Relaxed structures from a DFT study of Cu on Ga's site in GaN (P63mc)

They can include metastable forms and reference structures, such as a clean host or a free molecule. Learned potentials proposed many of the starting structures, and made any amorphous part.

A periodic cell (CuGa149N150, charge +1, net moment 3 μB), relaxed in DD-r2SCAN (18.4% exact exchange):
300
Lattice="15.8551 0 0 -7.9275 13.7309 0 0 0 15.4707" pbc="T T T"
Ga 6.344 1.834 0
Ga 9.509 1.834 0
Ga 3.186 1.851 0.013
Ga 12.666 1.851 0.013
Ga -1.613 4.581 0.013
Ga 1.61 4.581 0.014
Ga 4.765 4.583 0.001
Ga 7.926 4.578 -0.001
Ga 11.087 4.583 0.001
Ga -3.176 7.324 0
Ga -0.001 7.325 0.002
Ga 3.173 7.325 0
Ga 6.342 7.323 -0.001
Ga 9.511 7.323 -0.001
Ga -4.759 10.066 0
Ga -1.586 10.07 0
Ga 1.583 10.07 0
Ga 4.756 10.066 0
Ga 7.926 10.058 0.001
Ga -6.353 12.791 0.013
Ga -3.171 12.815 0.002
Ga -0.001 12.814 0
Ga 3.168 12.815 0.002
Ga 6.35 12.791 0.013
N -0.001 1.831 1.94
N 3.174 1.834 1.946
N 6.341 1.832 1.942
N 9.511 1.832 1.942
N 12.678 1.834 1.946
N -1.592 4.579 1.946
N 1.589 4.579 1.946
N 4.756 4.577 1.944
N 7.926 4.577 1.943
N 11.097 4.577 1.944
N -3.173 7.323 1.942
N -0.001 7.323 1.944
N 3.17 7.323 1.942
N 6.341 7.323 1.943
N 9.512 7.323 1.943
N -4.758 10.069 1.942
N -1.587 10.069 1.943
N 1.584 10.069 1.943
N 4.756 10.069 1.942
N 7.926 10.069 1.944
N -6.344 12.811 1.946
N -3.173 12.816 1.944
N -0.001 12.816 1.943
N 3.17 12.816 1.944
N 6.341 12.811 1.946
Ga 1.607 0.902 2.573
Ga 4.764 0.913 2.582
Ga 7.926 0.915 2.579
Ga 11.089 0.913 2.582
Ga 14.245 0.902 2.573
Ga -0.001 3.689 2.573
Ga 3.176 3.666 2.587
Ga 6.343 3.663 2.58
Ga 9.51 3.663 2.58
Ga 12.676 3.666 2.587
Ga -1.589 6.417 2.582
Ga 1.586 6.417 2.582
Ga 4.757 6.409 2.58
Ga 7.926 6.408 2.579
Ga 11.095 6.409 2.58
Ga -3.172 9.155 2.579
Ga -0.001 9.156 2.579
Ga 3.169 9.155 2.579
Ga 6.34 9.152 2.58
Ga 9.512 9.152 2.58
Ga -4.751 11.894 2.582
Ga -1.585 11.899 2.579
Ga 1.582 11.899 2.579
Ga 4.749 11.894 2.582
Ga 7.926 11.893 2.587
N 1.581 0.917 4.512
N 4.755 0.915 4.523
N 7.926 0.916 4.522
N 11.098 0.915 4.523
N 14.271 0.917 4.512
N -0.001 3.658 4.512
N 3.17 3.662 4.525
N 6.341 3.661 4.523
N 9.512 3.661 4.523
N 12.682 3.662 4.525
N -1.586 6.408 4.523
N 1.584 6.408 4.523
N 4.755 6.408 4.523
N 7.926 6.408 4.522
N 11.097 6.408 4.523
N -3.172 9.154 4.522
N -0.001 9.154 4.522
N 3.17 9.154 4.522
N 6.34 9.154 4.523
N 9.512 9.154 4.523
N -4.758 11.901 4.523
N -1.587 11.9 4.522
N 1.584 11.9 4.522
N 4.755 11.901 4.523
N 7.926 11.9 4.525
Ga -0.001 1.831 5.157
Ga 3.173 1.832 5.157
Ga 6.342 1.832 5.158
Ga 9.51 1.831 5.158
Ga 12.68 1.832 5.157
Ga -1.589 4.579 5.157
Ga 1.587 4.579 5.157
Ga 4.758 4.579 5.159
Ga 7.926 4.578 5.157
Ga 11.094 4.579 5.159
Ga -3.174 7.324 5.158
Ga -0.001 7.325 5.159
Ga 3.171 7.324 5.158
Ga 6.341 7.323 5.157
Ga 9.511 7.323 5.157
Ga -4.758 10.068 5.158
Ga -1.587 10.07 5.157
Ga 1.584 10.07 5.157
Ga 4.755 10.068 5.158
Ga 7.926 10.066 5.159
Ga -6.343 12.813 5.157
Ga -3.171 12.815 5.159
Ga -0.001 12.816 5.157
Ga 3.168 12.815 5.158
Ga 6.34 12.813 5.157
N -0.001 1.831 7.099
N 3.169 1.83 7.1
N 6.34 1.831 7.102
N 9.512 1.831 7.102
N 12.684 1.83 7.099
N -1.586 4.576 7.099
N 1.583 4.576 7.099
N 4.755 4.577 7.102
N 7.926 4.577 7.101
N 11.097 4.577 7.102
N -3.172 7.323 7.102
N -0.001 7.323 7.102
N 3.169 7.323 7.102
N 6.341 7.323 7.101
N 9.512 7.323 7.101
N -4.758 10.07 7.102
N -1.587 10.069 7.101
N 1.584 10.069 7.101
N 4.755 10.07 7.102
N 7.926 10.07 7.102
N -6.344 12.817 7.1
N -3.173 12.816 7.102
N -0.001 12.816 7.101
N 3.17 12.816 7.102
N 6.341 12.817 7.099
Ga 1.586 0.915 7.733
Ga 4.756 0.915 7.734
Ga 7.926 0.915 7.735
Ga 11.096 0.915 7.734
Ga 14.267 0.915 7.733
Ga -0.001 3.663 7.733
Ga 3.17 3.662 7.733
Ga 6.342 3.662 7.735
Ga 9.511 3.662 7.735
Ga 12.682 3.662 7.733
Ga -1.587 6.409 7.734
Ga 1.584 6.409 7.734
Ga 4.756 6.409 7.735
Ga 7.926 6.408 7.734
Ga 11.097 6.409 7.735
Ga -3.172 9.154 7.735
Ga -0.001 9.155 7.735
Ga 3.169 9.154 7.735
Ga 6.34 9.153 7.735
Ga 9.512 9.153 7.735
Ga -4.757 11.899 7.734
Ga -1.586 11.9 7.735
Ga 1.583 11.9 7.734
Ga 4.754 11.899 7.734
Ga 7.926 11.899 7.733
N 1.585 0.915 9.679
N 4.755 0.916 9.68
N 7.926 0.915 9.68
N 11.098 0.916 9.68
N 14.267 0.915 9.679
N -0.001 3.663 9.679
N 3.169 3.661 9.68
N 6.341 3.662 9.68
N 9.512 3.662 9.68
N 12.683 3.661 9.68
N -1.587 6.407 9.68
N 1.584 6.407 9.68
N 4.755 6.408 9.68
N 7.926 6.408 9.679
N 11.097 6.408 9.68
N -3.172 9.154 9.68
N -0.001 9.154 9.68
N 3.17 9.154 9.68
N 6.34 9.154 9.68
N 9.512 9.154 9.68
N -4.759 11.901 9.68
N -1.587 11.9 9.68
N 1.584 11.9 9.68
N 4.756 11.901 9.68
N 7.926 11.901 9.68
Ga -0.001 1.831 10.295
Ga 3.172 1.832 10.308
Ga 6.342 1.831 10.311
Ga 9.511 1.831 10.311
Ga 12.681 1.832 10.308
Ga -1.589 4.579 10.308
Ga 1.586 4.579 10.308
Ga 4.757 4.578 10.311
Ga 7.926 4.578 10.311
Ga 11.095 4.578 10.311
Ga -3.173 7.324 10.311
Ga -0.001 7.325 10.311
Ga 3.17 7.324 10.311
Ga 6.341 7.323 10.311
Ga 9.511 7.323 10.311
Ga -4.758 10.068 10.311
Ga -1.587 10.07 10.312
Ga 1.584 10.07 10.312
Ga 4.755 10.068 10.311
Ga 7.926 10.067 10.311
Ga -6.343 12.814 10.308
Ga -3.171 12.815 10.311
Ga -0.001 12.815 10.312
Ga 3.169 12.815 10.311
Ga 6.34 12.814 10.308
N -0.001 1.831 12.249
N 3.167 1.832 12.261
N 6.339 1.831 12.258
N 9.513 1.831 12.258
N 12.685 1.832 12.261
N -1.586 4.574 12.261
N 1.583 4.574 12.261
N 4.755 4.577 12.257
N 7.926 4.577 12.257
N 11.097 4.577 12.257
N -3.172 7.322 12.258
N -0.001 7.322 12.258
N 3.169 7.322 12.258
N 6.341 7.323 12.257
N 9.512 7.323 12.257
N -4.758 10.071 12.259
N -1.587 10.07 12.258
N 1.584 10.07 12.258
N 4.756 10.071 12.258
N 7.926 10.07 12.257
N -6.345 12.818 12.261
N -3.173 12.816 12.258
N -0.001 12.816 12.258
N 3.17 12.816 12.258
N 6.343 12.818 12.261
Ga 1.58 0.918 12.865
Ga 4.757 0.914 12.887
Ga 7.926 0.915 12.888
Ga 11.096 0.914 12.887
Ga 14.273 0.918 12.865
Ga -0.001 3.656 12.865
Ga 3.174 3.664 12.888
Ga 6.342 3.662 12.889
Ga 9.51 3.662 12.889
Ga 12.678 3.664 12.888
Ga -1.586 6.41 12.887
Ga 1.584 6.41 12.887
Ga 4.756 6.409 12.889
Ga 7.926 6.408 12.89
Ga 11.096 6.409 12.889
Ga -3.172 9.155 12.888
Ga -0.001 9.155 12.889
Ga 3.169 9.155 12.888
Ga 6.34 9.153 12.889
Ga 9.512 9.153 12.889
Ga -4.756 11.9 12.887
Ga -1.586 11.9 12.889
Ga 1.583 11.9 12.889
Ga 4.753 11.9 12.887
Ga 7.926 11.895 12.888
N 1.592 0.911 14.835
N 4.747 0.916 14.836
N 7.926 0.915 14.835
N 11.105 0.916 14.836
N 14.26 0.911 14.835
N -0.001 3.672 14.834
N 3.174 3.664 14.836
N 6.341 3.661 14.835
N 9.511 3.661 14.835
N 12.678 3.664 14.836
N -1.583 6.401 14.836
N 1.58 6.401 14.836
N 4.755 6.409 14.835
N 7.926 6.408 14.835
N 11.098 6.409 14.835
N -3.171 9.155 14.835
N -0.001 9.152 14.836
N 3.169 9.155 14.835
N 6.34 9.154 14.835
N 9.513 9.154 14.835
N -4.762 11.907 14.836
N -1.588 11.901 14.836
N 1.586 11.901 14.835
N 4.759 11.907 14.836
N 7.926 11.895 14.836
Cu -0.001 1.831 15.466

A periodic cell (CuGa149N150, net moment 2 μB), relaxed in DD-r2SCAN (18.4% exact exchange):
300
Lattice="15.8551 0 0 -7.9275 13.7309 0 0 0 15.4707" pbc="T T T"
Ga 6.35 1.831 -0.001
Ga 9.512 1.833 0.001
Ga 12.675 1.847 0.01
Ga -1.604 4.576 0.01
Ga 1.588 4.56 0.008
Ga 7.924 4.579 -0.001
Ga 11.088 4.583 0.002
Ga -3.174 7.322 0
Ga -0.003 7.318 0.001
Ga 3.169 7.319 0
Ga 6.34 7.325 -0.001
Ga 9.509 7.325 -0.001
Ga -4.752 10.062 -0.001
Ga -1.583 10.066 -0.002
Ga 1.586 10.069 0
Ga 4.759 10.072 0
Ga 0.003 12.815 -0.002
Ga 3.174 12.82 0.001
Ga 6.358 12.822 0.008
N -0.023 1.844 1.945
N 3.173 1.831 1.938
N 6.342 1.832 1.944
N 9.508 1.833 1.945
N 1.583 4.577 1.947
N 4.754 4.578 1.943
N 7.923 4.579 1.944
N 11.091 4.581 1.947
N -3.176 7.326 1.945
N -0.002 7.323 1.946
N 3.169 7.323 1.944
N 6.339 7.325 1.944
N 9.509 7.326 1.944
N -4.758 10.069 1.944
N -1.586 10.069 1.944
N 1.585 10.07 1.945
N 4.755 10.071 1.944
N 7.925 10.072 1.943
N -6.341 12.813 1.938
N -3.17 12.815 1.941
N 0 12.816 1.944
N 3.17 12.818 1.946
N 6.341 12.818 1.947
N 12.669 1.838 1.95
N -1.599 4.586 1.95
Ga 1.584 0.916 2.55
Ga 4.756 0.915 2.574
Ga 7.925 0.916 2.578
Ga 11.09 0.917 2.581
Ga 14.253 0.92 2.569
Ga -0.013 3.673 2.569
Ga 3.169 3.659 2.576
Ga 6.339 3.662 2.577
Ga 9.508 3.664 2.58
Ga 12.674 3.667 2.584
Ga -1.591 6.414 2.581
Ga 1.583 6.409 2.578
Ga 4.754 6.408 2.578
Ga 7.924 6.41 2.578
Ga 11.094 6.411 2.58
Ga -3.173 9.156 2.578
Ga -0.001 9.154 2.578
Ga 3.17 9.154 2.578
Ga 6.341 9.156 2.578
Ga 9.511 9.156 2.577
Ga -4.756 11.901 2.574
Ga -1.586 11.9 2.576
Ga 1.585 11.9 2.578
Ga 4.754 11.901 2.578
Ga 7.928 11.903 2.576
N 1.578 0.92 4.504
N 4.754 0.916 4.52
N 7.925 0.916 4.523
N 11.095 0.916 4.525
N 14.265 0.918 4.517
N -0.005 3.664 4.517
N 3.169 3.663 4.521
N 6.339 3.662 4.522
N 9.51 3.663 4.524
N 12.679 3.664 4.527
N -1.588 6.411 4.525
N 1.584 6.409 4.523
N 4.754 6.409 4.523
N 7.925 6.409 4.523
N 11.096 6.41 4.524
N -3.172 9.155 4.523
N -0.001 9.154 4.523
N 3.17 9.154 4.523
N 6.34 9.155 4.522
N 9.511 9.156 4.522
N -4.758 11.902 4.52
N -1.586 11.9 4.521
N 1.585 11.9 4.523
N 4.754 11.901 4.523
N 7.925 11.902 4.521
Ga -0.004 1.833 5.149
Ga 3.167 1.831 5.148
Ga -6.344 12.819 5.148
Ga 6.339 1.831 5.155
Ga 9.51 1.832 5.158
Ga 12.68 1.833 5.157
Ga -1.589 4.579 5.157
Ga 1.583 4.577 5.153
Ga 4.754 4.578 5.155
Ga 7.924 4.578 5.157
Ga 11.094 4.58 5.159
Ga -3.174 7.325 5.158
Ga -0.001 7.324 5.158
Ga 3.169 7.324 5.157
Ga 6.34 7.324 5.156
Ga 9.51 7.325 5.157
Ga -4.758 10.071 5.155
Ga -1.586 10.07 5.156
Ga 1.585 10.07 5.157
Ga 4.755 10.07 5.157
Ga 7.926 10.071 5.155
Ga -3.172 12.816 5.153
Ga -0.001 12.816 5.156
Ga 3.169 12.816 5.158
Ga 6.34 12.818 5.153
N -0.001 1.831 7.095
N 3.169 1.831 7.094
N 6.341 1.831 7.099
N 9.512 1.832 7.103
N 12.683 1.832 7.102
N -1.587 4.577 7.102
N 1.583 4.577 7.099
N 4.755 4.578 7.1
N 7.926 4.578 7.101
N 11.097 4.578 7.103
N -3.172 7.323 7.103
N -0.001 7.323 7.103
N 3.169 7.323 7.102
N 6.34 7.324 7.101
N 9.511 7.324 7.101
N -4.757 10.07 7.099
N -1.586 10.069 7.101
N 1.585 10.07 7.102
N 4.755 10.071 7.102
N 7.926 10.071 7.1
N -6.343 12.817 7.094
N -3.171 12.815 7.098
N 0 12.816 7.101
N 3.171 12.816 7.103
N 6.341 12.817 7.098
Ga 1.584 0.916 7.73
Ga 4.755 0.915 7.73
Ga 7.926 0.916 7.734
Ga 11.098 0.916 7.736
Ga 14.269 0.917 7.733
Ga -0.001 3.661 7.733
Ga 3.169 3.661 7.731
Ga 6.34 3.662 7.734
Ga 9.511 3.662 7.736
Ga 12.683 3.662 7.736
Ga -1.587 6.408 7.736
Ga 1.584 6.407 7.736
Ga 4.755 6.408 7.735
Ga 7.926 6.409 7.735
Ga 11.097 6.409 7.736
Ga -3.172 9.155 7.734
Ga -0.001 9.154 7.736
Ga 3.17 9.154 7.736
Ga 6.341 9.155 7.735
Ga 9.512 9.155 7.734
Ga -4.757 11.901 7.73
Ga -1.586 11.9 7.734
Ga 1.585 11.9 7.736
Ga 4.757 11.901 7.736
Ga 7.927 11.902 7.731
N 1.587 0.914 9.674
N 4.758 0.914 9.674
N 7.929 0.915 9.679
N 11.1 0.916 9.681
N 14.271 0.917 9.679
N 0 3.66 9.679
N 3.17 3.662 9.677
N 6.341 3.662 9.678
N 9.512 3.662 9.68
N 12.684 3.662 9.681
N -1.586 6.406 9.681
N 1.585 6.405 9.682
N 4.756 6.408 9.68
N 7.926 6.408 9.68
N 11.098 6.408 9.68
N -3.17 9.153 9.679
N 0.001 9.153 9.681
N 3.171 9.154 9.681
N 6.341 9.155 9.68
N 9.512 9.155 9.678
N -4.755 11.899 9.674
N -1.584 11.899 9.679
N 1.587 11.9 9.681
N 4.758 11.902 9.682
N 7.926 11.901 9.677
Ga 0.004 1.829 10.311
Ga 3.174 1.83 10.308
Ga 6.343 1.83 10.311
Ga 9.514 1.831 10.314
Ga 12.686 1.831 10.315
Ga -1.585 4.575 10.315
Ga 1.584 4.574 10.315
Ga 4.755 4.576 10.312
Ga 7.926 4.577 10.313
Ga 11.097 4.578 10.314
Ga -3.171 7.322 10.314
Ga 0 7.322 10.315
Ga 3.17 7.322 10.314
Ga 6.341 7.324 10.313
Ga 9.512 7.324 10.313
Ga -4.756 10.069 10.311
Ga -1.585 10.069 10.313
Ga 1.586 10.069 10.314
Ga 4.757 10.07 10.314
Ga 7.927 10.07 10.312
Ga -6.34 12.813 10.308
Ga -3.17 12.815 10.311
Ga 0.001 12.815 10.313
Ga 3.172 12.816 10.315
Ga 6.344 12.818 10.315
N 3.181 1.831 12.248
N -6.338 12.807 12.248
N 0.011 1.824 12.256
N 6.347 1.831 12.255
N 9.516 1.832 12.258
N 12.689 1.832 12.262
N -1.584 4.572 12.262
N 1.581 4.57 12.264
N 4.756 4.577 12.257
N 7.926 4.578 12.258
N 11.097 4.578 12.258
N -3.17 7.32 12.258
N 0 7.32 12.26
N 3.169 7.321 12.26
N 6.34 7.324 12.258
N 9.512 7.323 12.258
N -4.754 10.065 12.255
N -1.584 10.067 12.258
N 1.586 10.069 12.259
N 4.757 10.072 12.26
N 7.927 10.07 12.257
N -3.168 12.814 12.255
N 0.003 12.815 12.258
N 3.173 12.817 12.26
N 6.346 12.822 12.264
Ga 1.604 0.905 12.892
Ga 4.762 0.914 12.89
Ga 7.93 0.915 12.891
Ga 11.101 0.917 12.894
Ga 14.281 0.925 12.896
Ga -0.002 3.646 12.896
Ga 3.172 3.657 12.891
Ga 6.342 3.661 12.89
Ga 9.511 3.662 12.892
Ga 12.681 3.663 12.895
Ga -1.586 6.404 12.894
Ga 1.584 6.402 12.893
Ga 4.756 6.407 12.892
Ga 7.926 6.409 12.891
Ga 11.097 6.409 12.892
Ga -3.17 9.151 12.891
Ga 0.001 9.152 12.892
Ga 3.171 9.154 12.892
Ga 6.342 9.155 12.892
Ga 9.514 9.155 12.89
Ga -4.753 11.896 12.89
Ga -1.583 11.899 12.891
Ga 1.588 11.9 12.892
Ga 4.76 11.904 12.893
Ga 7.932 11.901 12.891
N 1.653 0.877 14.81
N 4.779 0.912 14.833
N 7.934 0.914 14.835
N 11.097 0.919 14.838
N 14.246 0.933 14.85
N -0.026 3.672 14.85
N 3.172 3.656 14.835
N 6.342 3.662 14.836
N 9.508 3.664 14.837
N 12.67 3.669 14.839
N -1.589 6.407 14.838
N 1.581 6.395 14.839
N 4.755 6.407 14.837
N 7.924 6.409 14.836
N 11.094 6.411 14.837
N -3.167 9.149 14.836
N 0.003 9.149 14.837
N 3.172 9.153 14.837
N 6.342 9.156 14.837
N 9.512 9.154 14.835
N -4.742 11.883 14.833
N -1.578 11.896 14.835
N 1.591 11.899 14.837
N 4.765 11.91 14.839
N 7.933 11.902 14.835
Cu 0.043 1.805 15.452
Ga 3.183 1.819 15.461
Ga 4.755 4.575 15.469
Ga 7.929 10.071 15.469
Ga -6.326 12.811 15.461
Ga -3.166 12.812 15.465

A periodic cell (CuGa149N150, charge -1, net moment 1 μB), relaxed in DD-r2SCAN (18.4% exact exchange):
300
Lattice="15.8551 0 0 -7.9275 13.7309 0 0 0 15.4707" pbc="T T T"
Cu -0.001 1.831 0.026
Ga 6.344 1.831 0
Ga 9.51 1.831 0
Ga 7.927 4.578 0
Ga -3.173 7.325 0
Ga 3.172 7.325 0
Ga 6.342 7.323 0
Ga 9.512 7.323 0
Ga -4.756 10.067 0
Ga 4.755 10.067 0
N 3.177 1.832 1.945
N 6.344 1.832 1.947
N 9.51 1.832 1.947
N 12.677 1.832 1.945
N -1.59 4.582 1.945
N 1.589 4.582 1.945
N 4.758 4.578 1.945
N 7.927 4.578 1.946
N 11.096 4.578 1.945
N -3.174 7.325 1.947
N -0.001 7.324 1.944
N 3.173 7.325 1.947
N 6.342 7.323 1.946
N 9.512 7.323 1.946
N -4.757 10.067 1.947
N -1.586 10.069 1.945
N 1.585 10.069 1.945
N 4.755 10.067 1.947
N 7.927 10.067 1.945
N -6.34 12.809 1.945
N -3.171 12.815 1.944
N -0.001 12.816 1.945
N 3.169 12.815 1.944
N 6.339 12.809 1.945
N 0 1.831 1.974
Ga 1.578 0.92 2.558
Ga 4.754 0.917 2.574
Ga 7.927 0.916 2.578
Ga 11.1 0.917 2.574
Ga 14.276 0.92 2.557
Ga -0.001 3.653 2.558
Ga 3.167 3.66 2.571
Ga 6.341 3.662 2.577
Ga 9.513 3.662 2.577
Ga 12.687 3.66 2.571
Ga -1.586 6.405 2.574
Ga 1.585 6.405 2.574
Ga 4.756 6.407 2.577
Ga 7.927 6.408 2.578
Ga 11.098 6.407 2.577
Ga -3.172 9.154 2.578
Ga -0.001 9.153 2.575
Ga 3.171 9.154 2.578
Ga 6.342 9.155 2.577
Ga 9.512 9.155 2.577
Ga -4.759 11.902 2.574
Ga -1.587 11.901 2.575
Ga 1.586 11.901 2.575
Ga 4.758 11.902 2.574
Ga 7.927 11.904 2.571
N 1.589 0.913 4.519
N 4.758 0.915 4.522
N 7.927 0.915 4.524
N 11.096 0.915 4.522
N 14.265 0.913 4.519
N -0.001 3.666 4.519
N 3.171 3.662 4.522
N 6.342 3.662 4.524
N 9.512 3.662 4.524
N 12.682 3.662 4.522
N -1.587 6.41 4.522
N 1.585 6.41 4.523
N 4.756 6.408 4.524
N 7.927 6.408 4.524
N 11.097 6.408 4.524
N -3.171 9.154 4.524
N -0.001 9.155 4.523
N 3.17 9.154 4.524
N 6.341 9.153 4.524
N 9.512 9.153 4.524
N -4.756 11.899 4.522
N -1.586 11.9 4.523
N 1.584 11.9 4.523
N 4.754 11.899 4.522
N 7.927 11.899 4.522
Ga -0.001 1.831 5.14
Ga 3.168 1.83 5.15
Ga 6.341 1.83 5.155
Ga 9.513 1.83 5.155
Ga 12.686 1.83 5.15
Ga -1.584 4.576 5.15
Ga 1.583 4.576 5.15
Ga 4.754 4.576 5.154
Ga 7.927 4.577 5.156
Ga 11.1 4.576 5.154
Ga -3.171 7.323 5.155
Ga -0.001 7.323 5.154
Ga 3.17 7.323 5.155
Ga 6.341 7.323 5.156
Ga 9.513 7.323 5.156
Ga -4.757 10.07 5.155
Ga -1.586 10.07 5.156
Ga 1.585 10.07 5.156
Ga 4.756 10.07 5.155
Ga 7.927 10.071 5.154
Ga -6.343 12.818 5.15
Ga -3.172 12.816 5.154
Ga -0.001 12.815 5.156
Ga 3.171 12.816 5.154
Ga 6.341 12.818 5.15
N -0.001 1.831 7.092
N 3.171 1.831 7.098
N 6.342 1.831 7.101
N 9.512 1.831 7.101
N 12.683 1.831 7.098
N -1.586 4.578 7.098
N 1.585 4.578 7.098
N 4.757 4.577 7.1
N 7.927 4.577 7.102
N 11.097 4.577 7.1
N -3.172 7.323 7.101
N -0.001 7.324 7.1
N 3.171 7.323 7.101
N 6.342 7.323 7.102
N 9.512 7.323 7.102
N -4.757 10.069 7.101
N -1.586 10.07 7.101
N 1.585 10.07 7.101
N 4.756 10.069 7.101
N 7.927 10.069 7.1
N -6.342 12.815 7.098
N -3.171 12.815 7.1
N -0.001 12.815 7.101
N 3.17 12.815 7.1
N 6.341 12.815 7.098
Ga 1.582 0.917 7.731
Ga 4.754 0.916 7.734
Ga 7.927 0.916 7.735
Ga 11.1 0.916 7.734
Ga 14.271 0.917 7.731
Ga -0.001 3.659 7.731
Ga 3.169 3.661 7.732
Ga 6.341 3.662 7.735
Ga 9.513 3.662 7.735
Ga 12.685 3.661 7.732
Ga -1.586 6.406 7.734
Ga 1.584 6.406 7.734
Ga 4.755 6.407 7.735
Ga 7.927 6.408 7.735
Ga 11.098 6.407 7.735
Ga -3.172 9.154 7.735
Ga -0.001 9.153 7.736
Ga 3.171 9.154 7.735
Ga 6.342 9.155 7.735
Ga 9.512 9.155 7.735
Ga -4.758 11.901 7.734
Ga -1.587 11.901 7.736
Ga 1.586 11.901 7.736
Ga 4.757 11.901 7.734
Ga 7.927 11.902 7.732
N 1.584 0.916 9.675
N 4.756 0.915 9.677
N 7.927 0.915 9.679
N 11.098 0.915 9.677
N 14.27 0.916 9.675
N -0.001 3.66 9.675
N 3.171 3.662 9.675
N 6.341 3.662 9.679
N 9.512 3.662 9.679
N 12.683 3.662 9.675
N -1.586 6.408 9.677
N 1.585 6.408 9.677
N 4.756 6.408 9.679
N 7.927 6.408 9.68
N 11.098 6.408 9.679
N -3.172 9.154 9.679
N -0.001 9.154 9.68
N 3.17 9.154 9.679
N 6.342 9.154 9.679
N 9.512 9.154 9.679
N -4.757 11.9 9.677
N -1.586 11.9 9.68
N 1.585 11.9 9.68
N 4.756 11.9 9.677
N 7.927 11.9 9.675
Ga -0.001 1.831 10.326
Ga 3.168 1.831 10.315
Ga 6.34 1.83 10.315
Ga 9.514 1.83 10.315
Ga 12.686 1.831 10.315
Ga -1.585 4.575 10.315
Ga 1.583 4.575 10.315
Ga 4.754 4.576 10.315
Ga 7.927 4.576 10.315
Ga 11.1 4.576 10.315
Ga -3.17 7.322 10.315
Ga -0.001 7.321 10.316
Ga 3.169 7.322 10.315
Ga 6.341 7.324 10.315
Ga 9.513 7.324 10.315
Ga -4.757 10.071 10.315
Ga -1.586 10.069 10.315
Ga 1.585 10.069 10.315
Ga 4.756 10.071 10.315
Ga 7.927 10.072 10.315
Ga -6.344 12.818 10.315
Ga -3.174 12.817 10.316
Ga -0.001 12.816 10.315
Ga 3.172 12.817 10.316
Ga 6.343 12.818 10.315
N -0.001 1.831 12.264
N 3.173 1.833 12.251
N 6.342 1.831 12.257
N 9.512 1.831 12.257
N 12.68 1.833 12.251
N -1.589 4.579 12.251
N 1.588 4.579 12.251
N 4.757 4.578 12.257
N 7.927 4.577 12.258
N 11.097 4.578 12.257
N -3.172 7.324 12.257
N -0.001 7.323 12.259
N 3.171 7.324 12.257
N 6.342 7.323 12.258
N 9.512 7.323 12.258
N -4.757 10.068 12.257
N -1.586 10.069 12.259
N 1.585 10.069 12.259
N 4.756 10.068 12.257
N 7.927 10.068 12.257
N -6.343 12.812 12.251
N -3.172 12.816 12.258
N -0.001 12.816 12.259
N 3.171 12.816 12.258
N 6.342 12.812 12.251
Ga 1.586 0.915 12.919
Ga 4.752 0.918 12.897
Ga 7.927 0.917 12.894
Ga 11.102 0.918 12.897
Ga 14.268 0.915 12.919
Ga -0.001 3.663 12.919
Ga 3.167 3.659 12.894
Ga 6.34 3.661 12.893
Ga 9.514 3.661 12.893
Ga 12.687 3.659 12.894
Ga -1.587 6.403 12.897
Ga 1.585 6.403 12.897
Ga 4.755 6.407 12.893
Ga 7.927 6.408 12.892
Ga 11.099 6.407 12.893
Ga -3.173 9.153 12.894
Ga -0.001 9.152 12.894
Ga 3.171 9.153 12.894
Ga 6.342 9.155 12.893
Ga 9.512 9.155 12.893
Ga -4.762 11.902 12.897
Ga -1.588 11.901 12.894
Ga 1.587 11.901 12.894
Ga 4.76 11.902 12.897
Ga 7.927 11.904 12.894
N 1.662 0.871 14.824
N 4.776 0.917 14.838
N 7.927 0.916 14.837
N 11.078 0.917 14.838
N 14.192 0.871 14.824
N 3.176 3.665 14.836
N 6.344 3.664 14.837
N 9.51 3.664 14.837
N 12.678 3.665 14.836
N -0.001 3.751 14.824
N -1.597 6.425 14.838
N 1.596 6.425 14.838
N 4.759 6.409 14.838
N 7.927 6.408 14.837
N 11.095 6.409 14.837
N -3.172 9.154 14.837
N -0.001 9.156 14.838
N 3.171 9.154 14.837
N 6.342 9.151 14.837
N 9.512 9.151 14.837
N -4.748 11.882 14.838
N -1.585 11.899 14.838
N 1.583 11.899 14.838
N 4.747 11.882 14.838
N 7.927 11.894 14.836
Ga 3.163 1.823 15.463
Ga 12.691 1.823 15.463
Ga -1.576 4.574 15.463
Ga 1.575 4.574 15.463
Ga 4.752 4.575 15.469
Ga 11.102 4.575 15.469
Ga -0.001 7.318 15.466
Ga -1.587 10.069 15.469
Ga 1.586 10.069 15.469
Ga 7.927 10.074 15.469
Ga -6.34 12.826 15.463
Ga -3.176 12.818 15.466
Ga -0.001 12.816 15.469
Ga 3.175 12.818 15.466
Ga 6.339 12.826 15.463
